Relaxed structures: F-43m ZnTe(110) on P4/nmm PbBrF(001)

2 cells of ZnTe(110) on 3 of PbBrF(001), with [1-10] along [100]; the film is strained by +2.9% and −3.0% in the plane and −0.5% along its normal. The learned potential PET-MAD placed the film on the substrate, for up to three pairs of terminations. DFT then relaxed up to 6 Å on each side of the interface, with the rest of the substrate held and the rest of the film rigid, and the same atoms of each slab alone.

The interface (18 Br, 18 F, 18 Pb, 18 Te and 18 Zn atoms), relaxed in r2SCAN+rVV10:
90
Lattice="4.1742 0 0 0 12.5228 0 0 0 53.76" pbc="T T F"
Br 2.091 0.005 6.757
Br 2.091 4.18 6.757
Br 2.091 8.354 6.757
Pb 4.17 2.081 8.033
Pb 4.17 6.255 8.033
Pb 4.17 10.43 8.033
F 0.002 0.003 9.497
F 2.092 2.089 9.494
F 0.002 4.177 9.497
F 2.092 6.263 9.494
F 0.002 8.352 9.497
F 2.092 10.438 9.494
Pb 2.087 0.002 10.954
Pb 2.087 4.176 10.954
Pb 2.087 8.35 10.954
Br 0 2.087 12.165
Br 0 6.261 12.165
Br 0 10.436 12.165
Br 2.087 0 14.425
Br 2.087 4.174 14.425
Br 2.087 8.348 14.425
Pb 0 2.087 15.617
Pb 0 6.261 15.617
Pb 0 10.436 15.617
F 0 0 17.07
F 2.087 2.087 17.07
F 0 4.174 17.07
F 2.087 6.261 17.07
F 0 8.348 17.07
F 2.087 10.436 17.07
Pb 2.087 0 18.522
Pb 2.087 4.174 18.522
Pb 2.087 8.348 18.522
Br 0 2.087 19.715
Br 0 6.261 19.715
Br 0 10.436 19.715
Br 2.087 0 21.975
Br 2.087 4.174 21.975
Br 2.087 8.348 21.975
Pb 4.171 2.146 23.11
Pb 4.171 10.373 23.104
Pb 4.171 6.273 23.325
F 4.173 0.016 24.417
F 2.085 10.35 24.532
F 2.088 2.21 24.576
F 0 8.299 24.704
F 4.171 4.235 24.773
F 2.087 6.238 24.756
Pb 2.085 12.505 25.806
Pb 2.084 4.151 26.187
Pb 2.086 8.446 26.205
Br 4.172 1.857 27.146
Br 4.174 10.626 27.084
Br 4.173 6.322 27.589
Te 2.087 3.369 29.742
Te 2.086 9.107 29.66
Zn 0 1.942 30.134
Zn 4.173 7.684 30.065
Zn 2.088 10.77 31.702
Te 0 12.398 31.727
Zn 2.089 4.563 32.034
Te 0.002 6.101 32.077
Zn 0.003 1.338 33.971
Te 2.089 9.353 33.974
Te 2.09 2.929 34.063
Zn 0.002 7.772 34.084
Zn 2.091 4.549 36.162
Te 0.003 6.139 36.162
Zn 2.091 10.81 36.162
Te 0.003 12.401 36.162
Zn 0.004 1.418 38.303
Te 2.09 3.009 38.303
Zn 0.004 7.679 38.303
Te 2.09 9.27 38.303
Zn 2.091 4.549 40.444
Te 0.003 6.139 40.444
Zn 2.091 10.81 40.444
Te 0.003 12.401 40.444
Zn 0.002 1.434 42.554
Te 2.088 3.032 42.603
Zn 0.002 7.695 42.554
Te 2.088 9.293 42.603
Te 0 6.136 44.692
Te 0 12.397 44.692
Zn 2.088 4.535 44.802
Zn 2.088 10.796 44.802
Zn 4.168 1.898 46.289
Zn 4.168 8.159 46.289
Te 2.082 3.167 47.043
Te 2.082 9.429 47.043

The strained slab of F-43m ZnTe(110) alone (18 Te and 18 Zn atoms), relaxed in r2SCAN+rVV10:
36
Lattice="4.1742 0 0 0 12.5228 0 0 0 30.72" pbc="T T F"
Te 2.084 3.162 6.622
Te 2.084 9.427 6.622
Zn 4.17 1.892 7.37
Zn 4.17 8.157 7.375
Zn 2.09 4.534 8.861
Zn 2.09 10.798 8.862
Te 0.002 6.136 8.973
Te 0.002 12.399 8.973
Zn 0.005 1.435 11.106
Te 2.091 3.032 11.064
Zn 0.005 7.697 11.106
Te 2.091 9.293 11.063
Zn 2.093 4.553 13.217
Te 0.005 6.144 13.217
Zn 2.093 10.814 13.217
Te 0.005 12.405 13.217
Zn 0.006 1.422 15.358
Te 2.092 3.013 15.358
Zn 0.006 7.684 15.358
Te 2.092 9.275 15.358
Zn 2.093 4.553 17.499
Te 0.005 6.144 17.499
Zn 2.093 10.814 17.499
Te 0.005 12.405 17.499
Zn 0.005 1.438 19.609
Zn 0.005 7.7 19.609
Te 2.09 3.036 19.658
Te 2.09 9.297 19.658
Te 0.002 6.14 21.747
Te 0.002 12.402 21.747
Zn 2.091 4.54 21.857
Zn 2.091 10.801 21.857
Zn 4.171 1.902 23.344
Zn 4.171 8.164 23.344
Te 2.084 3.172 24.098
Te 2.084 9.433 24.098
